Relaxed structures: PdBi with Co on 3 of 10 Pd sites

The cell and atoms relaxed within their starting symmetry. The learned potential PET-MAD chose the sites of any additives.

The crystal (Bi10Co3Pd7), relaxed in r2SCAN:
{"group": "P-1", "cell": {"a": 6.988, "b": 7.429, "c": 9.237, "alpha": 113.65, "beta": 92.07, "gamma": 90.11}, "sites": [["Bi", "2i", 0.0553, 0.9811, 0.7999], ["Bi", "2i", 0.1439, 0.614, 0.4044], ["Bi", "2i", 0.2543, 0.5793, 0.9917], ["Bi", "2i", 0.3534, 0.2183, 0.5994], ["Bi", "2i", 0.4442, 0.1883, 0.2069], ["Co", "1h", 0.5, 0.5, 0.5], ["Co", "2i", 0.2245, 0.5928, 0.6861], ["Pd", "1b", 0, 0, 0.5], ["Pd", "2i", 0.0864, 0.3069, 0.1081], ["Pd", "2i", 0.2976, 0.893, 0.2969], ["Pd", "2i", 0.3981, 0.1968, 0.9044]]}
